Relaxed structures from a DFT study of one Na atom on free-standing monolayer 1H-TaS2 with two S vacancies, one in each face and as close as they can be

They can include metastable forms and reference structures, such as a clean host or a free molecule. Learned potentials proposed many of the starting structures, and made any amorphous part.

A slab (NaS30Ta16), relaxed in rev-vdW-DF2:
47
Lattice="13.3021 0 0 -6.6511 11.52 0 0 0 17" pbc="T T F"
S 3.265 0.015 6.286
S 6.651 0.001 6.252
S 10.026 0.011 6.252
S 1.661 2.804 6.278
S 11.654 2.832 6.252
S 4.974 2.869 6.31
S 8.33 2.871 6.294
S 3.343 5.75 6.26
S -3.326 5.76 6.252
S 0.011 5.763 6.271
S 6.654 5.778 6.31
S -1.654 8.635 6.278
S 1.666 8.629 6.271
S 5.054 8.68 6.278
S 8.271 8.685 6.285
Ta 11.732 0.907 7.725
Ta 1.581 0.901 7.805
Ta 5.032 0.932 7.848
Ta 8.291 0.937 7.832
Ta 0.013 3.823 7.812
Ta 3.323 3.872 7.849
Ta 9.985 3.872 7.832
Ta -1.67 6.699 7.836
Ta 1.692 6.703 7.837
Ta 4.959 6.707 7.849
Ta 8.36 6.696 7.848
Ta -3.32 9.597 7.833
Ta 0.014 9.617 7.836
Ta 3.346 9.597 7.811
Ta 6.662 9.701 7.805
Ta 6.668 3.83 7.859
S 3.234 0.012 9.383
S 10.101 0.009 9.354
S 1.619 2.775 9.386
S 11.694 2.768 9.354
S 4.966 2.862 9.399
S 8.354 2.857 9.393
S -3.313 5.75 9.432
S 0.01 5.744 9.391
S 3.331 5.757 9.435
S 6.655 5.789 9.399
S -1.656 8.636 9.397
S 1.682 8.64 9.391
S 5.057 8.73 9.386
S 8.257 8.714 9.383
S 0.015 11.514 9.432
Na 12.81 0.275 10.748

A slab (NaS30Ta16), relaxed in rev-vdW-DF2:
47
Lattice="13.3021 0 0 -6.6511 11.52 0 0 0 17" pbc="T T F"
S 11.645 2.821 6.228
S 3.369 11.511 6.231
S 3.278 0.015 6.263
S 1.661 2.817 6.27
S 4.978 2.867 6.3
S 8.303 2.866 6.333
S 0.016 5.739 6.26
S 3.33 5.746 6.28
S 9.958 5.747 6.308
S 6.641 5.758 6.305
S -1.678 8.635 6.31
S 1.683 8.618 6.268
S 5.039 8.665 6.294
S 8.245 8.661 6.284
S -0.007 11.516 6.311
Ta 1.615 0.907 7.772
Ta 11.611 0.953 7.76
Ta -0.017 3.806 7.816
Ta 3.323 3.849 7.849
Ta -1.622 6.667 7.846
Ta 1.656 6.708 7.849
Ta -3.377 9.609 7.833
Ta 3.338 9.607 7.838
Ta 6.65 9.657 7.827
Ta 8.366 0.914 7.856
Ta 4.981 0.954 7.853
Ta 6.626 3.839 7.872
Ta 10.025 3.797 7.851
Ta 4.961 6.694 7.86
Ta 8.303 6.704 7.859
Ta 0.054 9.568 7.85
S 3.213 0.005 9.39
S 1.614 2.776 9.38
S 11.691 2.783 9.409
S 4.957 2.856 9.423
S 8.322 2.858 9.395
S 0.013 5.718 9.42
S 3.317 5.743 9.432
S 9.971 5.745 9.403
S 6.642 5.773 9.428
S -1.689 8.637 9.383
S 1.691 8.621 9.428
S 5.043 8.698 9.399
S 8.245 8.698 9.404
S -0.008 11.509 9.404
S 3.438 11.507 9.414
Na -0.028 0.751 10.772

A slab (NaS30Ta16), relaxed in rev-vdW-DF2:
47
Lattice="13.3021 0 0 -6.6511 11.52 0 0 0 17" pbc="T T F"
S 6.641 0.018 6.236
S 3.318 5.766 6.242
S 9.959 5.763 6.236
S 3.256 0.033 6.255
S 10.036 0.037 6.278
S 1.635 2.833 6.253
S 11.639 2.814 6.278
S 4.96 2.884 6.288
S 8.322 2.877 6.292
S -0.011 5.772 6.265
S 6.635 5.786 6.288
S -1.665 8.644 6.257
S 1.649 8.647 6.265
S 5.017 8.69 6.253
S 8.253 8.686 6.255
Ta 1.559 0.925 7.754
Ta 5.014 0.947 7.824
Ta 8.268 0.944 7.835
Ta 11.727 0.911 7.81
Ta -0.014 3.834 7.814
Ta 6.647 3.845 7.843
Ta 3.307 3.886 7.828
Ta 9.969 3.891 7.835
Ta -1.696 6.712 7.821
Ta 1.673 6.716 7.825
Ta 4.942 6.716 7.827
Ta 8.339 6.706 7.823
Ta -3.339 9.61 7.793
Ta -0.008 9.636 7.822
Ta 3.326 9.618 7.814
Ta 6.631 9.711 7.753
S 3.208 0.018 9.355
S 6.633 0.009 9.423
S 10.059 0.025 9.373
S 1.608 2.783 9.361
S 11.66 2.799 9.372
S 4.946 2.874 9.38
S 8.329 2.873 9.387
S -0.013 5.764 9.381
S 3.314 5.769 9.418
S 6.636 5.803 9.38
S 9.962 5.775 9.423
S -1.684 8.654 9.373
S 1.655 8.652 9.381
S 5.047 8.739 9.36
S 8.241 8.735 9.354
Na -6.005 11.146 10.764
